Relaxed structures: InAs0.0625P0.9375/In0.625Ga0.375As0.875P0.125 on InP(110)

Each layer is strained to the substrate's lattice, and an alloy is one quasirandom cell.

A superlattice of the two layers (As30Ga12In52P34), relaxed in r2SCAN:
128
Lattice="8.3226 0 0 0 11.77 0 0 0 33.4066" pbc="T T T"
P 6.229 4.354 0.95
In 4.179 5.866 0.979
P 6.226 10.224 1.013
P 2.099 10.259 1.022
In 8.307 11.695 0.99
P 2.097 4.421 1.075
In 8.308 5.82 1.067
In 4.179 11.745 1.07
As 0.001 1.419 3.127
In 2.126 2.929 3.131
In 6.2 2.931 3.078
P 4.167 7.319 3.086
P 8.319 7.323 3.124
In 2.083 8.794 3.114
In 6.241 8.793 3.126
P 4.164 1.42 3.159
P 2.086 4.385 5.22
P 6.237 4.382 5.181
In -0.001 5.85 5.207
In 4.162 5.859 5.189
P 2.089 10.24 5.216
P 6.235 10.244 5.223
In 4.162 11.725 5.237
In 0.001 11.695 5.262
P -0.001 1.437 7.303
P 4.162 1.435 7.306
In 2.083 2.908 7.301
In 6.239 2.91 7.276
P 4.162 7.306 7.287
P 8.321 7.31 7.298
In 2.086 8.771 7.293
In 6.236 8.774 7.302
P 2.087 4.386 9.381
P 6.235 4.383 9.364
In 8.321 5.845 9.385
In 4.162 5.858 9.381
P 2.089 10.246 9.369
P 6.232 10.242 9.385
In 4.162 11.733 9.385
In 8.32 11.698 9.351
P 4.162 1.432 11.468
As 8.321 1.432 11.483
In 2.121 2.945 11.478
In 6.2 2.947 11.469
P -0.001 7.309 11.471
P 4.16 7.307 11.486
In 2.08 8.78 11.454
In 6.241 8.78 11.478
P 2.089 10.242 13.538
In 4.161 11.721 13.542
P 2.086 4.386 13.579
P 6.235 4.394 13.569
In 0.001 5.85 13.564
In 4.158 5.863 13.6
P 6.232 10.241 13.571
In 0 11.686 13.608
P 4.166 1.423 15.611
In 2.083 2.887 15.644
In 6.238 2.889 15.625
P 8.32 7.328 15.641
In 2.084 8.787 15.618
P 8.316 1.422 15.654
P 4.162 7.324 15.692
In 6.237 8.791 15.661
In 4.18 0.066 17.76
In 8.297 0.057 17.802
As 6.237 4.345 17.821
As 2.09 4.388 17.808
In 4.186 5.942 17.836
In 8.304 5.914 17.756
As 2.083 10.288 17.765
As 6.23 10.206 17.887
As 0.001 1.717 19.849
As 4.161 1.715 19.818
Ga 2.085 3.077 19.864
Ga 6.239 3.063 19.906
As 8.22 7.362 19.941
In 2.125 8.776 19.897
Ga 6.19 8.764 19.892
P 4.263 7.357 19.98
As 2.099 4.58 21.823
As 6.225 10.252 21.825
In 4.199 0.109 21.871
In 8.28 0.083 21.885
Ga 4.202 5.949 21.922
Ga 8.29 5.872 21.897
As 2.091 10.378 21.939
As 6.228 4.471 21.959
As 0.003 7.258 23.919
P 4.165 7.255 23.926
As 4.269 1.59 24.009
As 8.214 1.589 24.013
In 2.084 3.043 23.977
Ga 6.237 3.034 24.005
In 2.127 8.779 23.987
In 6.201 8.779 23.987
In 8.283 0.058 26.149
As 6.228 4.316 26.114
In 8.29 5.887 26.145
In 4.202 5.95 26.138
As 2.092 10.303 26.118
In 4.197 0.081 26.152
As 2.1 4.421 26.205
As 6.225 10.188 26.22
As 0.002 1.709 28.2
As 4.16 1.706 28.216
Ga 2.089 3.067 28.227
Ga 6.236 3.051 28.228
Ga 6.188 8.774 28.24
P 4.267 7.366 28.287
As 8.217 7.377 28.298
In 2.126 8.793 28.258
In 8.279 0.093 30.247
As 2.098 4.582 30.172
Ga 8.289 5.876 30.244
Ga 4.201 5.95 30.224
As 6.226 10.257 30.177
In 4.2 0.116 30.277
As 6.229 4.467 30.283
As 2.09 10.378 30.32
P 4.162 7.246 32.228
In 2.083 3.063 32.339
As 0.004 7.246 32.279
In 6.2 8.765 32.328
As 4.265 1.606 32.413
As 8.219 1.604 32.372
Ga 6.238 3.061 32.366
In 2.128 8.769 32.366
